Relaxed structures from a DFT study of the intrinsic stacking fault on (111) in a random fcc Ag0.75Pd0.25 alloy

They can include metastable forms and reference structures, such as a clean host or a free molecule. Learned potentials proposed many of the starting structures, and made any amorphous part.

The alloy (54 Ag and 18 Pd atoms), relaxed in r2SCAN:
72
Lattice="8.5911 -4.96 0 0 9.9201 0 1.4318 0.8267 14.0375" pbc="T T T"
Ag 8.576 -1.691 1.144
Ag 2.853 3.243 1.138
Pd 5.722 -1.653 1.172
Pd 1.433 0.822 1.192
Pd 4.31 0.817 1.212
Ag 7.14 0.828 1.197
Ag 5.708 3.273 1.169
Ag 8.605 3.316 1.178
Ag 1.424 5.783 1.184
Ag 4.294 5.782 1.171
Ag 7.155 5.795 1.155
Ag 2.902 8.308 1.189
Ag 8.619 -3.322 3.533
Pd 4.31 -0.821 3.5
Ag 7.133 -0.808 3.491
Ag 2.903 1.632 3.514
Pd 8.577 1.643 3.505
Pd 5.725 1.653 3.517
Ag 1.426 4.119 3.507
Ag 4.307 4.103 3.519
Ag 7.177 4.117 3.514
Ag 2.849 6.615 3.518
Ag 5.721 6.64 3.488
Ag 1.443 9.09 3.523
Ag 7.186 -2.487 5.847
Ag 5.691 0.03 5.829
Ag 8.593 -0.011 5.826
Ag 7.15 2.487 5.822
Ag 5.744 4.961 5.845
Ag 1.402 7.45 5.843
Ag 4.283 7.458 5.836
Ag 2.849 0.037 5.861
Pd 1.452 2.471 5.851
Pd 4.295 2.486 5.853
Ag 2.87 4.913 5.867
Pd 8.602 4.982 5.87
Ag 8.646 -1.675 8.168
Ag 5.723 -1.642 8.19
Pd 1.439 0.841 8.165
Pd 4.291 0.843 8.171
Ag 7.146 0.821 8.179
Pd 2.875 3.275 8.16
Ag 5.697 3.287 8.175
Ag 8.588 3.348 8.194
Ag 1.443 5.775 8.19
Ag 4.288 5.782 8.199
Ag 7.165 5.783 8.201
Ag 2.847 8.321 8.197
Ag 8.582 -3.345 10.519
Ag 4.299 -0.805 10.524
Ag 7.183 -0.85 10.539
Ag 2.858 1.641 10.478
Ag 5.732 1.665 10.535
Ag 8.59 1.687 10.522
Ag 1.45 4.108 10.535
Ag 4.303 4.125 10.537
Pd 7.129 4.131 10.52
Ag 2.87 6.645 10.533
Pd 5.721 6.615 10.512
Pd 1.41 9.111 10.518
Ag 8.583 3.327 12.838
Ag 7.146 5.772 12.834
Ag 5.742 -1.664 12.872
Pd 8.581 -1.652 12.869
Ag 7.144 0.824 12.914
Ag 1.451 0.869 12.87
Ag 4.297 0.895 12.914
Pd 2.854 3.306 12.861
Pd 5.743 3.298 12.876
Ag 1.422 5.756 12.87
Ag 4.298 5.753 12.862
Ag 2.86 8.286 12.863

The alloy (54 Ag and 18 Pd atoms), relaxed in r2SCAN:
72
Lattice="8.591 -4.96 0 0 9.92 0 -1.4318 0.8267 14.0369" pbc="T T T"
Ag 1.453 -0.808 1.181
Ag 4.265 -0.792 1.19
Ag 7.175 -0.833 1.193
Ag 0.029 1.651 1.203
Pd 2.879 1.651 1.197
Ag 5.716 1.69 1.198
Pd 1.46 4.107 1.191
Pd 4.274 4.129 1.191
Ag 7.163 4.133 1.211
Ag 0.012 6.608 1.182
Ag 2.842 6.564 1.154
Ag 5.713 6.596 1.194
Ag 4.281 -2.472 3.519
Pd 2.85 0.006 3.532
Ag 5.705 0.007 3.536
Ag 1.447 2.463 3.522
Ag 4.292 2.461 3.534
Pd 7.169 2.467 3.522
Ag 2.875 4.947 3.513
Ag 5.76 4.93 3.54
Ag 0.009 4.951 3.527
Ag 1.415 7.472 3.526
Pd 0.008 9.911 3.533
Ag 7.185 -2.509 3.565
Ag 1.429 0.834 5.842
Ag 7.141 0.828 5.843
Ag -0.032 8.292 5.845
Pd 7.175 -4.122 5.864
Ag 5.753 -1.659 5.872
Ag 2.863 -1.64 5.858
Pd 4.278 0.815 5.855
Pd 0.015 3.313 5.875
Ag 2.86 3.29 5.921
Ag 5.714 3.304 5.873
Ag 1.427 5.764 5.877
Ag 4.315 5.773 5.877
Ag 1.417 -0.814 8.219
Ag 4.285 -0.806 8.188
Ag 7.2 -0.825 8.194
Ag 0.03 1.666 8.176
Pd 2.87 1.655 8.188
Ag 5.684 1.671 8.183
Pd 1.455 4.122 8.217
Pd 4.269 4.143 8.233
Ag 7.13 4.16 8.218
Ag -0.007 6.612 8.2
Ag 2.848 6.577 8.221
Ag 5.724 6.597 8.198
Ag 7.165 -2.518 10.535
Ag 2.842 0.02 10.535
Ag 5.744 0.012 10.538
Ag 1.435 2.469 10.521
Ag 4.281 2.526 10.515
Ag 7.164 2.525 10.55
Ag 0.045 4.95 10.54
Pd 2.862 4.964 10.537
Pd 5.7 4.968 10.528
Ag 4.292 7.423 10.54
Pd -0.006 9.917 10.543
Ag 1.423 7.435 10.574
Ag 5.732 -1.657 12.882
Ag 2.831 -1.635 12.889
Pd 1.409 0.836 12.862
Ag 4.275 0.84 12.877
Ag 7.223 0.84 12.891
Ag 0.021 3.305 12.911
Ag 2.831 3.32 12.889
Ag 5.74 3.309 12.867
Pd 1.445 5.788 12.88
Ag 4.266 5.766 12.872
Ag 7.17 5.753 12.851
Pd 0.017 8.289 12.872

The alloy (54 Ag and 18 Pd atoms), relaxed in r2SCAN:
72
Lattice="8.591 -4.96 0 0 9.92 0 0 -1.6533 14.0372" pbc="T T T"
Ag 7.169 -4.167 1.171
Ag 5.701 -1.653 1.202
Ag 2.866 -1.643 1.183
Ag 1.475 0.844 1.158
Pd 4.282 0.845 1.163
Ag 7.129 0.83 1.197
Ag 0.015 3.321 1.201
Pd 2.885 3.318 1.171
Pd 5.725 3.282 1.178
Ag 1.443 5.789 1.172
Ag 4.295 5.752 1.168
Ag 0.012 8.253 1.181
Pd 4.286 -2.499 3.529
Ag 7.132 -2.472 3.534
Ag 2.881 -0.017 3.528
Ag 5.716 -0.016 3.546
Pd 8.589 0.009 3.52
Ag 1.437 2.483 3.523
Ag 4.305 2.471 3.487
Ag 7.202 2.48 3.536
Ag 5.723 4.949 3.508
Ag 2.838 4.968 3.514
Pd 1.449 7.431 3.525
Ag 0.044 -0.02 3.553
Ag 2.866 -1.646 5.845
Ag 8.57 -1.65 5.842
Ag 1.405 5.814 5.842
Ag 7.185 -4.141 5.865
Pd 5.709 -1.665 5.863
Pd 1.445 0.836 5.879
Ag 4.291 0.816 5.923
Ag 7.15 0.832 5.875
Ag 2.858 3.281 5.878
Ag 5.747 3.292 5.878
Ag 4.297 5.793 5.854
Pd 0.024 8.28 5.866
Ag 5.718 -3.289 8.185
Ag 1.465 -0.814 8.181
Pd 4.303 -0.826 8.19
Ag 7.116 -0.805 8.183
Pd 2.887 1.642 8.223
Ag 0.039 1.655 8.191
Pd 5.701 1.665 8.236
Ag 8.566 1.682 8.217
Ag 1.423 4.133 8.195
Ag 4.279 4.095 8.222
Ag 7.159 4.117 8.195
Ag 2.852 6.626 8.218
Ag 4.277 -2.464 10.534
Ag 7.168 -2.468 10.535
Ag 0.003 -0.037 10.534
Ag 2.871 -0.013 10.526
Ag 5.714 0.045 10.52
Ag 1.47 2.472 10.535
Pd 4.293 2.481 10.545
Pd 7.135 2.488 10.528
Ag 5.723 4.94 10.535
Ag 0.001 5.012 10.549
Pd 1.429 7.436 10.55
Ag 2.85 4.957 10.573
Ag 0.026 8.235 12.844
Ag 7.159 -4.128 12.884
Pd 2.853 -1.667 12.857
Ag 5.69 -1.642 12.885
Ag 1.45 0.836 12.887
Ag 4.27 0.835 12.898
Ag 7.16 0.836 12.877
Ag 0.029 3.335 12.871
Pd 2.863 3.308 12.867
Ag 5.708 3.284 12.856
Pd 1.446 5.795 12.877
Ag 4.263 5.784 12.883

The alloy (54 Ag and 18 Pd atoms), relaxed in r2SCAN:
72
Lattice="8.591 -4.96 0 0 9.92 0 1.4318 0.8267 14.0357" pbc="T T T"
Ag 8.604 -1.66 1.187
Ag 5.711 -1.628 1.2
Ag 1.466 0.831 1.168
Ag 7.147 0.848 1.185
Pd 4.291 0.853 1.165
Pd 2.878 3.302 1.175
Pd 5.712 3.286 1.172
Ag 8.605 3.293 1.19
Ag 4.292 5.74 1.156
Ag 1.453 5.784 1.153
Ag 7.15 5.757 1.166
Ag 2.867 8.307 1.172
Ag 8.603 -3.347 3.533
Pd 4.283 -0.812 3.493
Ag 7.171 -0.806 3.543
Ag 2.864 1.627 3.517
Ag 5.737 1.632 3.51
Pd 8.6 1.646 3.513
Ag 1.462 4.133 3.504
Ag 4.296 4.107 3.512
Ag 7.157 4.092 3.502
Ag 5.714 6.624 3.52
Ag 2.849 6.661 3.505
Pd 1.419 9.094 3.522
Ag 8.592 3.317 5.847
Ag 1.402 5.782 5.834
Ag 2.854 8.306 5.837
Ag 8.615 -1.664 5.861
Ag 5.713 -1.646 5.854
Pd 1.452 0.837 5.862
Ag 4.312 0.835 5.858
Pd 7.163 0.834 5.857
Pd 2.872 3.297 5.866
Ag 5.725 3.289 5.918
Ag 4.27 5.748 5.874
Ag 7.171 5.767 5.879
Ag 8.59 -3.323 8.193
Ag 4.284 -0.815 8.226
Ag 7.148 -0.806 8.181
Ag 2.895 1.664 8.187
Pd 5.739 1.656 8.199
Ag 8.552 1.68 8.182
Ag 1.472 4.133 8.187
Pd 4.319 4.117 8.222
Pd 7.137 4.14 8.232
Ag 2.854 6.612 8.195
Ag 5.709 6.571 8.221
Ag 1.408 9.12 8.215
Ag 7.153 -2.5 10.529
Ag 5.712 0.017 10.538
Ag 8.602 0.012 10.532
Ag 1.435 2.442 10.533
Ag 4.305 2.467 10.529
Ag 7.149 2.526 10.524
Ag 2.903 4.95 10.534
Pd 5.725 4.958 10.539
Pd 8.57 4.967 10.524
Ag 1.435 7.493 10.55
Pd 2.864 -0.004 10.556
Ag 4.283 7.434 10.576
Ag 1.459 0.796 12.847
Ag 7.142 5.766 12.848
Ag 5.695 -1.655 12.886
Ag 8.586 -1.649 12.879
Pd 4.289 0.822 12.863
Ag 7.126 0.843 12.888
Ag 2.882 3.31 12.889
Ag 5.704 3.317 12.899
Ag 8.596 3.323 12.88
Ag 1.461 5.813 12.866
Pd 4.295 5.782 12.869
Pd 2.878 8.276 12.882

The alloy (54 Ag and 18 Pd atoms), relaxed in r2SCAN:
72
Lattice="8.591 -4.96 0 0 9.92 0 -1.4318 0.8267 14.0354" pbc="T T T"
Ag 4.291 5.744 1.147
Ag 2.868 -1.615 1.175
Ag 5.705 -1.628 1.201
Ag 1.46 0.832 1.166
Pd 4.29 0.85 1.166
Ag 7.146 0.845 1.186
Ag 0.009 3.299 1.195
Pd 2.878 3.307 1.173
Pd 5.72 3.288 1.181
Ag 1.453 5.778 1.15
Ag 7.151 5.756 1.168
Ag 0.014 8.25 1.19
Ag 5.715 -3.298 3.51
Pd 4.276 -0.812 3.501
Ag 7.143 -0.816 3.54
Ag 0.022 1.62 3.545
Ag 2.864 1.639 3.49
Ag 5.716 1.629 3.505
Ag 1.442 4.13 3.51
Ag 4.301 4.125 3.488
Ag 7.187 4.1 3.513
Pd 0.01 6.595 3.5
Ag 2.846 6.649 3.504
Pd 1.43 9.088 3.509
Ag 4.296 -2.442 5.836
Ag 2.833 0.03 5.83
Pd 5.715 -0.003 5.841
Ag 7.158 2.457 5.84
Ag 1.408 7.47 5.824
Pd -0.013 9.918 5.847
Ag 7.18 -2.493 5.862
Pd 1.432 2.485 5.863
Ag 4.27 2.475 5.875
Ag 0.019 4.946 5.854
Ag 2.865 4.943 5.877
Ag 5.727 4.943 5.862
Ag 1.421 -0.813 8.201
Ag 4.284 -0.799 8.175
Ag 7.171 -0.823 8.183
Ag 0.049 1.652 8.185
Pd 2.866 1.676 8.191
Ag 5.703 1.672 8.187
Pd 1.461 4.108 8.207
Pd 4.29 4.145 8.226
Ag 7.154 4.158 8.221
Ag 0.006 6.597 8.196
Ag 2.845 6.571 8.208
Ag 5.71 6.6 8.199
Ag 7.167 -2.519 10.529
Ag 2.847 0.018 10.532
Ag 5.734 0.011 10.537
Ag 1.444 2.47 10.534
Ag 4.289 2.527 10.521
Ag 0.042 4.946 10.529
Pd 2.867 4.956 10.537
Pd 5.711 4.968 10.535
Ag 4.288 7.421 10.532
Ag 7.167 2.531 10.554
Ag 1.422 7.435 10.567
Pd 0.005 9.916 10.56
Ag 4.28 5.764 12.848
Ag 7.19 5.756 12.848
Ag 5.724 -1.65 12.882
Pd 1.428 0.82 12.867
Ag 4.263 0.843 12.885
Ag 7.19 0.85 12.864
Ag 0.019 3.31 12.889
Ag 2.844 3.316 12.904
Ag 5.735 3.321 12.882
Pd 1.435 5.781 12.861
Pd 0.02 8.276 12.882
Ag 2.831 8.266 12.881

The alloy (54 Ag and 18 Pd atoms), relaxed in r2SCAN:
72
Lattice="8.591 -4.96 0 0 9.92 0 0 -1.6533 14.0355" pbc="T T T"
Ag 4.293 5.741 1.148
Ag 1.453 5.778 1.148
Ag 7.154 -4.165 1.166
Ag 2.871 -1.617 1.174
Ag 5.706 -1.63 1.196
Ag 1.464 0.834 1.169
Ag 7.146 0.846 1.186
Pd 4.293 0.85 1.171
Ag 0.009 3.301 1.19
Pd 2.879 3.306 1.177
Pd 5.722 3.289 1.184
Ag 0.018 8.251 1.19
Ag 5.718 -3.303 3.508
Pd 1.436 -0.83 3.51
Pd 4.283 -0.816 3.501
Ag 7.138 -0.817 3.535
Ag 0.024 1.624 3.543
Ag 2.872 1.639 3.495
Ag 5.721 1.631 3.512
Ag 1.44 4.133 3.506
Ag 4.306 4.121 3.495
Ag 7.194 4.101 3.513
Pd 0.012 6.599 3.499
Ag 2.849 6.647 3.502
Ag 4.299 -2.46 5.83
Pd 0.011 0.004 5.839
Ag 2.86 0.009 5.82
Pd 5.704 -0.006 5.84
Ag 8.575 0.005 5.835
Pd 1.441 2.49 5.844
Ag 7.144 2.474 5.849
Ag 1.403 7.465 5.819
Ag 7.185 -2.485 5.86
Ag 4.284 2.462 5.89
Ag 2.855 4.938 5.862
Ag 5.749 4.939 5.858
Ag 1.448 0.85 8.146
Ag 7.162 -4.153 8.181
Ag 2.847 -1.64 8.194
Ag 5.711 -1.622 8.177
Pd 4.281 0.841 8.185
Ag 7.112 0.846 8.18
Ag 0.043 3.319 8.183
Pd 2.889 3.292 8.198
Pd 5.695 3.282 8.211
Ag 8.566 3.301 8.199
Ag 1.442 5.797 8.201
Ag 4.296 5.757 8.189
Ag 4.273 -2.485 10.545
Ag 7.157 -2.466 10.53
Ag 0.017 -0.024 10.534
Ag 2.876 -0.004 10.538
Ag 5.71 0.055 10.53
Ag 8.585 0.065 10.543
Ag 1.465 2.482 10.527
Pd 4.292 2.478 10.513
Pd 7.151 2.5 10.527
Ag 5.728 4.917 10.519
Ag 2.847 4.934 10.553
Pd 1.443 7.438 10.556
Ag 5.711 3.28 12.845
Ag 7.152 -4.132 12.878
Pd 2.863 -1.659 12.875
Ag 5.694 -1.637 12.888
Ag 1.45 0.835 12.89
Ag 4.276 0.841 12.907
Ag 7.169 0.845 12.882
Ag 0.027 3.335 12.86
Pd 2.866 3.3 12.867
Pd 1.453 5.795 12.881
Ag 4.261 5.777 12.877
Ag 0.036 8.236 12.851

The alloy (54 Ag and 18 Pd atoms), relaxed in r2SCAN:
72
Lattice="8.591 -4.96 0 0 9.92 0 1.4318 0.8267 14.0345" pbc="T T T"
Ag 8.607 -1.665 1.182
Ag 5.706 -1.632 1.188
Ag 1.47 0.837 1.169
Pd 4.299 0.853 1.18
Ag 7.146 0.851 1.181
Pd 2.884 3.302 1.179
Pd 5.725 3.287 1.189
Ag 8.606 3.294 1.189
Ag 4.289 5.743 1.151
Ag 1.451 5.779 1.157
Ag 7.157 5.759 1.173
Ag 2.869 8.302 1.177
Ag 8.619 -3.336 3.544
Pd 4.285 -0.821 3.502
Ag 7.141 -0.822 3.524
Ag 2.876 1.639 3.499
Ag 5.725 1.628 3.515
Pd 8.602 1.641 3.499
Ag 1.442 4.13 3.503
Ag 4.31 4.118 3.495
Ag 7.196 4.103 3.517
Ag 2.848 6.647 3.504
Ag 5.718 6.617 3.509
Pd 1.436 9.091 3.511
Ag 2.861 0.01 5.818
Pd 5.708 -0.014 5.836
Ag 8.574 0.003 5.825
Pd 8.604 4.974 5.845
Ag 1.399 7.468 5.82
Ag 4.294 7.456 5.836
Ag 7.184 -2.487 5.86
Pd 1.445 2.489 5.851
Ag 4.29 2.462 5.898
Ag 7.145 2.475 5.852
Ag 2.858 4.939 5.856
Ag 5.749 4.944 5.862
Ag 8.628 -1.651 8.173
Ag 5.711 -1.636 8.176
Ag 1.459 0.845 8.155
Pd 4.298 0.826 8.167
Ag 7.108 0.843 8.164
Pd 2.889 3.299 8.189
Pd 5.698 3.308 8.208
Ag 8.561 3.334 8.189
Ag 1.43 5.792 8.179
Ag 4.282 5.751 8.199
Ag 7.154 5.767 8.189
Ag 2.851 8.286 8.192
Ag 8.59 -3.359 10.523
Ag 4.261 -0.791 10.54
Ag 7.164 -0.828 10.52
Ag 2.879 1.661 10.5
Ag 5.7 1.689 10.518
Ag 8.579 1.681 10.519
Ag 1.469 4.127 10.509
Pd 4.302 4.149 10.518
Pd 7.133 4.116 10.511
Ag 5.717 6.583 10.535
Pd 1.414 9.085 10.514
Ag 2.877 6.637 10.561
Ag 1.492 0.806 12.849
Ag 5.674 -1.668 12.864
Ag 8.591 -1.656 12.868
Pd 4.318 0.826 12.886
Ag 7.126 0.837 12.883
Ag 2.905 3.317 12.863
Ag 5.719 3.325 12.889
Ag 8.602 3.339 12.852
Ag 1.438 5.807 12.87
Pd 4.277 5.776 12.873
Ag 7.147 5.763 12.864
Pd 2.862 8.271 12.88
